Relaxed structures: Fm-3m CoSi2(111) on P-3m1 SnSe2(0001)

1 cell of CoSi2(111) on 1 of SnSe2(0001), with [01-1] along [11-20]; the film is strained by +2.2% and +2.2% in the plane and −1.2% along its normal. The learned potential PET-MAD placed the film on the substrate, for up to three pairs of terminations. DFT then relaxed up to 6 Å on each side of the interface, with the rest of the substrate held and the rest of the film rigid, and the same atoms of each slab alone.

The slab of P-3m1 SnSe2(0001) alone (8 Se and 4 Sn atoms), relaxed in r2SCAN+rVV10:
12
Lattice="3.8345 0 0 -1.9172 3.3208 0 0 0 35.84" pbc="T T F"
Se 1.925 1.112 7.06
Sn 0.008 0.003 8.628
Se 0.005 2.217 10.201
Se 1.917 1.107 13.234
Sn 0 0 14.81
Se 0 2.214 16.385
Se 1.917 1.107 19.454
Sn 0 0 21.03
Se 0 2.214 22.605
Se 1.914 1.104 25.639
Sn 1.915 3.316 27.212
Se -0.004 2.209 28.78

The strained slab of Fm-3m CoSi2(111) alone (4 Co and 8 Si atoms), relaxed in r2SCAN+rVV10:
12
Lattice="3.8345 0 0 -1.9172 3.3208 0 0 0 24" pbc="T T F"
Si 1.701 0.373 6.895
Co -0.214 1.479 7.496
Si 1.706 2.584 8.198
Si -0.215 1.48 9.765
Co 1.708 2.584 10.496
Si 1.71 0.368 11.193
Si 1.706 2.585 12.784
Co 1.705 0.368 13.507
Si -0.212 1.479 14.241
Si 1.709 0.37 15.81
Co -0.207 1.476 16.529
Si 1.707 2.583 17.121
